Relaxed structures: Pnma CaSnO3(001) on Pm-3m BaSnO3(110)

1 cell of CaSnO3(001) on 2 of BaSnO3(110), with [100] along [1-10]; the film is strained by +4.6% and +2.6% in the plane and −2.9% along its normal. The learned potential PET-MAD placed the film on the substrate, for up to three pairs of terminations. DFT then relaxed up to 6 Å on each side of the interface, with the rest of the substrate held and the rest of the film rigid, and the same atoms of each slab alone.

The interface (14 Ba, 14 Ca, 84 O and 28 Sn atoms), relaxed in r2SCAN+rVV10:
140
Lattice="0 5.8312 0 -8.2465 0 0 0 0 51.84" pbc="T T F"
O -6.184 4.471 6.713
O -2.061 4.471 6.713
Ba -8.245 5.684 7.722
Ba -4.122 5.684 7.722
O -8.245 2.621 7.866
O -4.122 2.621 7.866
Sn -6.183 2.974 7.963
Sn -2.06 2.974 7.963
O -6.185 1.304 9.161
O -2.061 1.304 9.161
O -6.188 4.23 9.534
O -2.065 4.23 9.534
O -4.124 0.017 10.793
O -0.001 0.017 10.793
Ba -4.126 2.889 10.844
Ba -0.003 2.889 10.844
Sn -6.185 5.826 10.797
Sn -2.062 5.826 10.797
O -6.185 1.458 12.266
O -2.062 1.458 12.266
O -6.185 4.373 12.266
O -2.062 4.373 12.266
Ba -4.123 0 13.723
Ba 0 0 13.723
Sn -6.185 2.916 13.723
O -4.123 2.916 13.723
Sn -2.062 2.916 13.723
O 0 2.916 13.723
O -6.185 1.458 15.181
O -2.062 1.458 15.181
O -6.185 4.373 15.181
O -2.062 4.373 15.181
Sn -6.185 0 16.639
O -4.123 0 16.639
Sn -2.062 0 16.639
O 0 0 16.639
Ba -4.123 2.916 16.639
Ba 0 2.916 16.639
O -6.185 1.458 18.097
O -2.062 1.458 18.097
O -6.185 4.373 18.097
O -2.062 4.373 18.097
Ba -4.123 0 19.555
Ba 0 0 19.555
Sn -6.185 2.916 19.555
O -4.123 2.916 19.555
Sn -2.062 2.916 19.555
O 0 2.916 19.555
O -6.185 1.458 21.012
O -2.062 1.458 21.012
O -6.185 4.373 21.012
O -2.062 4.373 21.012
O 0 0.02 22.389
Ba 0 2.907 22.445
O -4.124 0.01 22.515
Ba -4.124 2.928 22.469
Sn -6.201 5.829 22.471
Sn -2.046 5.829 22.471
O -6.296 4.317 23.872
O -1.95 4.318 23.872
O -6.28 1.432 23.982
O -1.966 1.433 23.982
O -4.124 2.927 25.212
Ba -4.124 0.083 25.325
Ba -0.001 5.788 25.321
Sn -6.173 2.932 25.421
Sn -2.074 2.931 25.421
O 0 2.889 25.727
O -5.943 4.544 26.652
O -2.306 4.543 26.653
O -5.902 1.659 27.042
O -2.346 1.657 27.04
O 0 0.204 27.898
Ca -4.12 3.154 28.018
Ca -8.243 2.591 28.221
Sn -6.193 5.794 28.246
Sn -2.053 5.794 28.246
O -4.124 5.576 28.648
O -6.65 4.049 29.266
O -1.599 4.045 29.264
O -6.557 1.14 29.87
O -1.694 1.136 29.873
O -4.124 2.692 30.32
Ca 0 5.469 30.755
Sn -6.18 2.903 30.886
Sn -2.066 2.902 30.887
Ca -4.12 0.344 30.975
O 0 3.105 31.408
O -5.723 4.647 31.918
O -2.523 4.646 31.919
O -5.737 1.732 32.513
O -2.513 1.73 32.511
O 0 0.205 33.027
Ca -4.124 3.244 33.443
Sn -6.185 5.816 33.55
Sn -2.061 5.817 33.55
Ca -8.24 2.558 33.657
O -4.123 5.599 34.071
O -6.636 4.072 34.588
O -1.613 4.071 34.587
O -6.632 1.156 35.188
O -1.612 1.157 35.186
O -4.123 2.687 35.703
Ca -8.241 5.473 36.118
Sn -6.184 2.902 36.225
Sn -2.062 2.901 36.224
Ca -4.124 0.329 36.33
O 0.001 3.117 36.747
O -5.738 4.649 37.26
O -2.508 4.648 37.261
O -5.737 1.732 37.863
O -2.513 1.73 37.86
O 0 0.205 38.377
Ca -4.124 3.244 38.793
Sn -6.185 5.816 38.899
Sn -2.061 5.817 38.9
Ca -8.24 2.558 39.007
O -4.123 5.599 39.42
O -6.636 4.072 39.938
O -1.613 4.071 39.937
O -6.641 1.199 40.538
O -1.608 1.197 40.54
O -4.124 2.681 41.099
Ca 0.001 5.496 41.437
Sn -6.188 2.925 41.606
Sn -2.057 2.924 41.604
Ca -4.12 0.354 41.659
O -8.245 3.194 42.129
O -5.855 4.793 42.389
O -2.392 4.788 42.392
O -5.795 1.829 43.359
O -2.454 1.826 43.354
O 0 0.453 43.91
Sn -6.176 5.773 44.124
Sn -2.064 5.772 44.123
Ca -8.242 2.931 44.409
Ca -4.122 3.318 44.475
O -4.12 5.707 44.495
O -6.383 4.101 45.126
O -1.857 4.098 45.125

The strained slab of Pnma CaSnO3(001) alone (14 Ca, 42 O and 14 Sn atoms), relaxed in r2SCAN+rVV10:
70
Lattice="0 5.8312 0 -8.2465 0 0 0 0 32" pbc="T T F"
O -5.98 1.704 7.103
O -2.265 1.702 7.101
O 0.001 0.1 7.724
Ca 0 2.491 7.754
Ca -4.121 2.885 7.811
Sn -6.191 0.039 8.103
Sn -2.054 0.038 8.103
O -4.123 5.359 8.318
O -6.581 3.987 8.884
O -1.668 3.986 8.883
O -6.511 1.013 9.835
O -1.735 1.014 9.834
O -4.123 2.613 10.094
Sn -6.179 2.879 10.622
Sn -2.067 2.879 10.623
Ca 0.001 5.438 10.558
Ca -4.122 0.311 10.792
O 0 3.12 11.124
O -5.728 4.604 11.688
O -2.518 4.604 11.687
O -5.737 1.731 12.289
O -2.514 1.729 12.286
O 0 0.204 12.802
Ca -4.124 3.243 13.218
Sn -6.185 5.816 13.325
Sn -2.061 5.816 13.325
Ca -8.241 2.557 13.432
O -4.123 5.598 13.846
O -6.636 4.071 14.364
O -1.613 4.07 14.362
O -6.632 1.155 14.963
O -1.612 1.156 14.961
O -4.124 2.686 15.478
Ca -8.241 5.472 15.893
Sn -6.184 2.901 16.001
Sn -2.062 2.9 16
Ca -4.124 0.328 16.105
O 0 3.116 16.522
O -5.738 4.648 17.035
O -2.509 4.647 17.036
O -5.737 1.731 17.638
O -2.514 1.729 17.635
O 0 0.204 18.152
Ca -4.124 3.243 18.568
Sn -6.185 5.816 18.674
Sn -2.061 5.816 18.675
Ca -8.241 2.557 18.782
O -4.123 5.598 19.195
O -6.636 4.071 19.713
O -1.613 4.07 19.712
O -6.641 1.198 20.314
O -1.608 1.196 20.315
O -4.124 2.68 20.874
Ca 0 5.495 21.212
Ca -4.12 0.353 21.434
Sn -6.188 2.924 21.381
Sn -2.057 2.923 21.379
O -8.245 3.193 21.904
O -5.856 4.792 22.164
O -2.392 4.787 22.167
O -5.796 1.829 23.134
O -2.454 1.825 23.129
O 0 0.452 23.685
Sn -6.177 5.772 23.899
Sn -2.065 5.771 23.898
Ca -8.242 2.93 24.184
Ca -4.122 3.317 24.25
O -4.12 5.706 24.271
O -6.384 4.1 24.902
O -1.858 4.097 24.9
